Relaxed structures from a DFT study of the aqueous cleavage of the Si-Si bond of SiH(OH)-SiH2 in the ring SiH(OH)(SiH2)3 (a cluster model of amorphous silicon) by water; 3 further explicit waters

They can include metastable forms and fragments. Learned potentials proposed many of the starting structures.

The reactants' complex (16 H, 5 O and 4 Si atoms, singlet), relaxed in B3LYP-D4 in a continuum of water:
25
pbc="F F F"
O -1.115 1.343 -0.683
Si 0.544 1.382 -0.763
Si 1.835 2.515 0.863
Si 3.547 0.949 0.39
Si 1.863 -0.54 -0.352
O -1.45 -2.081 1.591
O -1.37 -2.651 -1.075
O -2.359 -0.449 -2.371
O -2.131 0.545 1.617
H -1.511 1.073 0.201
H 0.881 1.908 -2.113
H 1.304 2.257 2.231
H 2.109 3.969 0.718
H 4.423 1.408 -0.72
H 4.393 0.507 1.529
H 2.164 -1.488 -1.458
H 1.36 -1.307 0.82
H -1.417 -2.314 0.627
H -0.532 -2.164 1.894
H -1.773 -1.895 -1.573
H -1.898 -3.426 -1.317
H -1.98 0.259 -1.799
H -3.32 -0.35 -2.292
H -1.692 0.968 2.37
H -1.874 -0.415 1.667

The products' complex (16 H, 5 O and 4 Si atoms, singlet), relaxed in B3LYP-D4 in a continuum of water:
25
pbc="F F F"
O -1.143 2.866 -0.073
Si -0.28 1.811 -1
Si 1.448 0.8 0.244
Si 2.796 -0.519 -1.154
Si 1.512 -2.115 -2.302
O -1.835 2.085 2.402
O -1.661 -0.683 2.441
O -1.95 -1.459 -0.207
O -1.21 0.643 -1.699
H -1.396 2.585 0.849
H 0.244 2.62 -2.125
H 0.884 -0.078 1.307
H 2.284 1.836 0.916
H 3.847 -1.219 -0.362
H 3.486 0.347 -2.151
H 0.647 -1.458 -3.314
H 2.382 -3.101 -2.998
H -1.848 -1.227 0.746
H -1.211 2.419 3.065
H -0.773 -0.936 2.743
H -2.27 -1.117 3.061
H -1.343 -2.202 -0.349
H -1.77 1.103 2.463
H -1.481 -0.143 -1.151
H 0.641 -2.858 -1.352

An intermediate (16 H, 5 O and 4 Si atoms, singlet), relaxed in B3LYP-D4 in a continuum of water:
25
pbc="F F F"
O -0.2 0.554 1.776
Si -0.442 -1.094 1.693
Si -2.231 -1.604 0.265
Si -1.951 -0.465 -1.776
Si -1.297 1.743 -1.254
O 0.904 -1.857 1.058
O 2.027 -1.02 -1.309
O 1.885 1.477 -0.779
O 2.399 1.527 1.749
H -0.345 1.063 0.943
H -0.565 -1.508 3.111
H -2.328 -3.088 0.151
H -3.467 -1.131 0.954
H -0.858 -1.196 -2.492
H -3.184 -0.725 -2.589
H -1.485 2.442 -2.583
H -2.548 2.205 -0.537
H 2.5 2.41 2.139
H 1.667 -2.006 1.64
H 1.979 0.477 -1.029
H 1.607 -1.409 -0.504
H 0.859 1.662 -0.821
H 2.147 1.557 0.21
H 1.506 1.216 2.022
H 1.42 -1.23 -2.038

A reactant or product on its own (10 H, 2 O and 4 Si atoms, singlet), relaxed in B3LYP-D4 in a continuum of water:
16
pbc="F F F"
O -0.914 2.151 -1.041
Si -0.536 1.994 0.566
O -1.774 1.319 1.437
Si 1.287 0.565 0.946
Si 0.651 -1.666 0.578
Si 0.061 -1.968 -1.673
H -1.056 1.357 -1.58
H -0.319 3.398 0.99
H -2.602 1.816 1.537
H 1.757 0.743 2.348
H 2.404 0.927 0.032
H -0.514 -1.988 1.447
H 1.761 -2.593 0.934
H -0.954 -0.949 -2.061
H 1.255 -1.788 -2.542
H -0.509 -3.318 -1.919
